Relaxed structures: P63mc ZnO(10-10) on Cmc21 Zn2PN3(100)

3 cells of ZnO(10-10) on 2 of Zn2PN3(100), with [0001] along [010]; the film is strained by +4.5% and +1.5% in the plane and −3.1% along its normal. The learned potential PET-MAD placed the film on the substrate, for up to three pairs of terminations. DFT then relaxed up to 6 Å on each side of the interface, with the rest of the substrate held and the rest of the film rigid, and the same atoms of each slab alone.

The strained slab of P63mc ZnO(10-10) alone (48 O and 48 Zn atoms), relaxed in r2SCAN+rVV10:
96
Lattice="0 5.4378 0 -9.8398 0 0 0 0 33.6" pbc="T T F"
O -8.461 1.708 6.964
O -5.181 1.708 6.964
O -1.902 1.708 6.964
Zn -8.464 3.539 7.239
Zn -5.184 3.539 7.238
Zn -1.904 3.539 7.239
Zn -6.821 0.999 7.653
Zn -3.541 0.999 7.653
Zn -0.261 0.999 7.653
O -6.823 4.432 7.737
O -3.543 4.432 7.737
O -0.263 4.432 7.737
O -6.82 1.721 9.604
O -3.54 1.721 9.604
O -0.26 1.721 9.604
Zn -6.822 3.7 9.652
Zn -3.542 3.7 9.652
Zn -0.262 3.7 9.652
Zn -8.46 1.018 10.436
Zn -5.18 1.018 10.436
Zn -1.9 1.018 10.436
O -8.461 4.447 10.447
O -5.181 4.447 10.447
O -1.902 4.447 10.447
O -8.459 1.716 12.306
O -5.179 1.716 12.306
O -1.899 1.716 12.306
Zn -8.459 3.719 12.293
Zn -5.179 3.719 12.293
Zn -1.899 3.719 12.293
Zn -6.819 1 13.168
Zn -3.539 1 13.168
Zn -0.259 1 13.168
O -6.819 4.436 13.156
O -3.539 4.436 13.156
O -0.26 4.436 13.156
O -6.819 1.716 15.018
O -3.539 1.716 15.018
O -0.259 1.716 15.018
Zn -6.819 3.719 15.006
Zn -3.539 3.719 15.006
Zn -0.26 3.719 15.006
Zn -8.459 1 15.881
Zn -5.179 1 15.881
Zn -1.899 1 15.881
O -8.459 4.436 15.869
O -5.179 4.436 15.869
O -1.899 4.436 15.869
O -8.459 1.716 17.731
O -5.179 1.716 17.731
O -1.899 1.716 17.731
Zn -8.459 3.719 17.719
Zn -5.179 3.719 17.719
Zn -1.899 3.719 17.719
Zn -6.819 1 18.594
Zn -3.539 1 18.594
Zn -0.259 1 18.594
O -6.819 4.436 18.582
O -3.539 4.436 18.582
O -0.26 4.436 18.582
O -6.819 1.716 20.444
O -3.539 1.716 20.444
O -0.259 1.716 20.444
Zn -6.819 3.719 20.432
Zn -3.539 3.719 20.432
Zn -0.26 3.719 20.432
Zn -8.459 1 21.306
Zn -5.179 1 21.306
Zn -1.899 1 21.306
O -8.459 4.436 21.294
O -5.179 4.436 21.294
O -1.899 4.436 21.294
O -8.462 1.728 23.153
O -5.182 1.728 23.153
O -1.902 1.728 23.153
Zn -8.46 3.737 23.163
Zn -5.18 3.737 23.163
Zn -1.9 3.737 23.163
Zn -6.822 0.981 23.948
Zn -3.542 0.981 23.948
Zn -0.262 0.981 23.948
O -6.82 4.44 23.996
O -3.54 4.44 23.996
O -0.261 4.44 23.996
O -6.823 1.713 25.863
O -3.543 1.713 25.863
O -0.263 1.713 25.863
Zn -6.82 3.718 25.947
Zn -3.54 3.718 25.947
Zn -0.26 3.718 25.947
Zn -8.463 0.82 26.362
Zn -5.183 0.82 26.362
Zn -1.903 0.82 26.362
O -8.461 4.427 26.636
O -5.181 4.427 26.636
O -1.901 4.427 26.636
